Relaxed surfaces of BeGeN2 (Pna21)

Miller indices refer to the conventional cell with roughly a = 5.2 Å, b = 5.9 Å, c = 4.8 Å. A slab's termination, or an adsorbate's site, needn't be the most stable one. Unless it was free, the lattice is the bulk crystal's, which may come from another functional.

A (320) slab (28 Be, 28 Ge and 56 N atoms), relaxed in r2SCAN with the first 64 atoms held:
112
Lattice="4.8377 0 0 0 20.4907 0 0 0 24.4112" pbc="T T F"
N 4.279 13.275 9.933
N 1.766 14.975 9.916
Be 2.413 3.015 9.994
N 4.184 2.99 10.046
N 1.86 4.69 10.029
Ge 4.831 4.733 10.009
Ge 2.413 8.114 9.95
N 4.279 8.076 9.978
N 1.86 9.89 9.985
Ge 4.831 9.852 10.012
Ge 2.413 13.232 9.953
Be 4.832 14.951 9.968
Be 2.413 18.382 9.995
N 4.184 18.439 10
N 1.766 20.017 9.963
Be 4.832 20.075 9.967
Ge 2.413 0.433 11.436
N 4.279 0.476 11.416
N 1.766 2.176 11.399
N 1.766 7.218 11.446
Ge 2.413 15.805 11.433
Be 4.832 2.151 11.451
Be 2.413 5.582 11.478
N 4.184 5.64 11.483
Be 4.832 7.275 11.45
Be 2.413 10.706 11.477
N 4.184 10.682 11.529
N 1.86 12.382 11.512
Ge 4.831 12.425 11.492
N 4.279 15.767 11.461
Ge 4.831 17.543 11.495
N 1.86 17.581 11.467
Ge 2.413 3.006 12.916
N 4.279 2.967 12.944
Ge 2.413 8.124 12.919
N 4.279 8.167 12.899
Be 4.832 9.843 12.934
N 1.766 9.867 12.882
N 1.766 14.909 12.929
Be 4.832 14.967 12.933
Ge 4.831 4.743 12.978
N 1.86 4.782 12.95
Be 2.413 13.274 12.961
N 4.184 13.331 12.966
Be 2.413 18.397 12.96
N 4.184 18.373 13.012
N 1.86 20.073 12.995
Ge 4.831 20.116 12.975
Be 2.413 0.474 14.444
N 4.184 0.531 14.449
N 1.766 2.11 14.412
Be 4.832 2.167 14.416
Be 2.413 5.598 14.443
Ge 2.413 10.697 14.399
N 4.279 10.659 14.427
N 1.86 12.473 14.433
Ge 2.413 15.816 14.402
N 4.279 15.858 14.382
Be 4.832 17.534 14.417
N 1.766 17.558 14.365
N 4.184 5.574 14.495
N 1.86 7.273 14.478
Ge 4.831 7.316 14.458
Ge 4.831 12.435 14.461
N 4.233 18.437 7.048
N 1.665 20.055 7
Ge 2.482 18.471 7.19
Be 0.083 19.894 7.279
N 4.248 0.428 8.43
Ge 2.385 0.465 8.441
Ge 0.04 2.177 8.513
N 4.259 5.65 8.507
N 1.68 7.256 8.457
N 1.814 17.403 8.479
Ge 4.772 17.352 8.502
N 1.842 2.194 8.604
Ge 2.495 5.695 8.639
N 4.145 10.785 8.63
N 1.706 12.256 8.612
N 4.118 15.736 8.637
Be 0.101 12.206 8.735
Be 0.09 7.162 8.751
Be 2.552 10.902 8.766
Be 2.555 15.878 8.775
Be 0.149 9.755 15.611
Be 2.532 13.406 15.649
N 1.713 9.796 15.8
Ge 2.395 3.033 15.902
N 4.257 3.124 15.916
N 1.742 4.755 15.883
Be 4.832 4.786 15.929
N 4.17 8.278 15.929
N 4.113 13.253 15.901
N 4.254 18.353 15.928
N 1.84 20.149 15.935
Be 2.423 8.368 15.969
N 1.838 14.9 15.962
Ge 4.796 14.932 16.023
Ge 2.382 18.312 15.989
Ge 4.823 20.064 15.953
Be 2.489 0.588 17.139
Ge 2.523 5.818 17.143
Be 0.102 17.305 17.139
Ge 0.058 2.043 17.248
Be 2.487 15.985 17.179
N 4.267 5.641 17.346
N 4.085 15.963 17.305
N 1.683 17.39 17.335
N 4.079 0.488 17.416
N 1.821 2.102 17.389
N 1.824 7.415 17.369
Ge 0.016 7.448 17.465
